Relaxed crystal structures

Ba3Cu2Se2F4 (I4/mmm), relaxed in HSE06:
{"group": "I4/mmm", "cell": {"a": 4.278, "c": 24.598}, "sites": [["Ba", "2a", 0, 0, 0], ["Ba", "4e", 0, 0, 0.3724], ["Cu", "4d", 0, 0.5, 0.25], ["Se", "4e", 0, 0, 0.1931], ["F", "8g", 0, 0.5, 0.0641]]}

LiBa3Cu2Se3F3 (Pmmn), relaxed in HSE06:
{"group": "Pmmn", "origin": 2, "cell": {"a": 12.758, "b": 4.253, "c": 9.237}, "sites": [["Ba", "2a", 0.25, 0.25, 0.1665], ["Ba", "4f", 0.583, 0.25, 0.1694], ["Li", "2b", 0.75, 0.25, 0.5007], ["Cu", "4f", 0.0828, 0.25, 0.499], ["Se", "2a", 0.25, 0.25, 0.6513], ["Se", "4f", 0.5822, 0.25, 0.6544], ["F", "2b", 0.75, 0.25, 0.0003], ["F", "4f", 0.0835, 0.25, -0.0002]]}

BaCuSeCl (P4/nmm), relaxed in r2SCAN:
{"group": "P4/nmm", "origin": 2, "cell": {"a": 4.59, "c": 9.379}, "sites": [["Ba", "2c", 0.25, 0.25, 0.2139], ["Cu", "2b", 0.75, 0.25, 0.5], ["Se", "2c", 0.25, 0.25, 0.6257], ["Cl", "2a", 0.75, 0.25, 0]]}

NaBa3Cu2Se3F3 (Pmmn), relaxed in HSE06:
{"group": "Pmmn", "origin": 2, "cell": {"a": 12.982, "b": 4.289, "c": 9.437}, "sites": [["Ba", "2a", 0.25, 0.25, 0.1632], ["Ba", "4f", 0.5853, 0.25, 0.1619], ["Na", "2b", 0.75, 0.25, 0.5007], ["Cu", "4f", 0.0715, 0.25, 0.4923], ["Se", "2a", 0.25, 0.25, 0.6709], ["Se", "4f", 0.5749, 0.25, 0.6624], ["F", "2b", 0.75, 0.25, -0.0076], ["F", "4f", 0.0845, 0.25, 0.0049]]}

LiBa3Cu2Se2SF3 (Pmmn), relaxed in HSE06:
{"group": "Pmmn", "origin": 2, "cell": {"a": 12.662, "b": 4.224, "c": 9.15}, "sites": [["Ba", "2a", 0.25, 0.25, 0.1674], ["Ba", "4f", 0.5835, 0.25, 0.1735], ["Li", "2b", 0.75, 0.25, 0.4919], ["Cu", "4f", 0.0927, 0.25, 0.5042], ["S", "2a", 0.25, 0.25, 0.6497], ["Se", "4f", 0.5823, 0.25, 0.65], ["F", "2b", 0.75, 0.25, 0.003], ["F", "4f", 0.083, 0.25, -0.0014]]}

Ba3AgCu2S3F3 (Pmmn), relaxed in r2SCAN:
{"group": "Pmmn", "origin": 2, "cell": {"a": 12.513, "b": 4.143, "c": 9.153}, "sites": [["Ba", "2a", 0.25, 0.25, 0.1772], ["Ba", "4f", 0.5847, 0.25, 0.1731], ["Ag", "2b", 0.75, 0.25, 0.5029], ["Cu", "4f", 0.0809, 0.25, 0.4965], ["S", "2a", 0.25, 0.25, 0.6641], ["S", "4f", 0.5735, 0.25, 0.65], ["F", "2b", 0.75, 0.25, -0.0061], ["F", "4f", 0.0842, 0.25, 0.0041]]}

Ba4AgCu3S4F4 (P-42m), relaxed in HSE06:
{"group": "P-42m", "cell": {"a": 5.885, "c": 9.127}, "sites": [["Ba", "4n", 0.2502, 0.2502, 0.1749], ["Ag", "1c", 0, 0, 0.5], ["Cu", "1b", 0.5, 0.5, 0.5], ["Cu", "2f", 0.5, 0, 0.5], ["S", "4n", 0.2623, 0.2623, 0.6528], ["F", "1a", 0, 0, 0], ["F", "1d", 0.5, 0.5, 0], ["F", "2e", 0.5, 0, 0]]}

NaBa4Cu3S4F4 (P-42m), relaxed in HSE06:
{"group": "P-42m", "cell": {"a": 5.917, "c": 9.124}, "sites": [["Ba", "4n", 0.2521, 0.2521, 0.1737], ["Na", "1c", 0, 0, 0.5], ["Cu", "1b", 0.5, 0.5, 0.5], ["Cu", "2f", 0.5, 0, 0.5], ["S", "4n", 0.2631, 0.2631, 0.652], ["F", "1a", 0, 0, 0], ["F", "1d", 0.5, 0.5, 0], ["F", "2e", 0.5, 0, 0]]}

Ba4AgCu3S4F4 (P4/nmm), relaxed in HSE06:
{"group": "P4/nmm", "origin": 2, "cell": {"a": 4.155, "c": 36.534}, "sites": [["Ag", "2a", 0.75, 0.25, 0], ["Cu", "2b", 0.75, 0.25, 0.5], ["Cu", "4f", 0.75, 0.25, 0.2544], ["F", "4f", 0.75, 0.25, 0.1316], ["F", "4f", 0.75, 0.25, 0.3772], ["S", "2c", 0.25, 0.25, 0.0463], ["S", "2c", 0.25, 0.25, 0.2901], ["S", "2c", 0.25, 0.25, 0.5357], ["S", "2c", 0.25, 0.25, 0.7813], ["Ba", "2c", 0.25, 0.25, 0.9121], ["Ba", "2c", 0.25, 0.25, 0.1753], ["Ba", "2c", 0.25, 0.25, 0.4209], ["Ba", "2c", 0.25, 0.25, 0.6665]]}
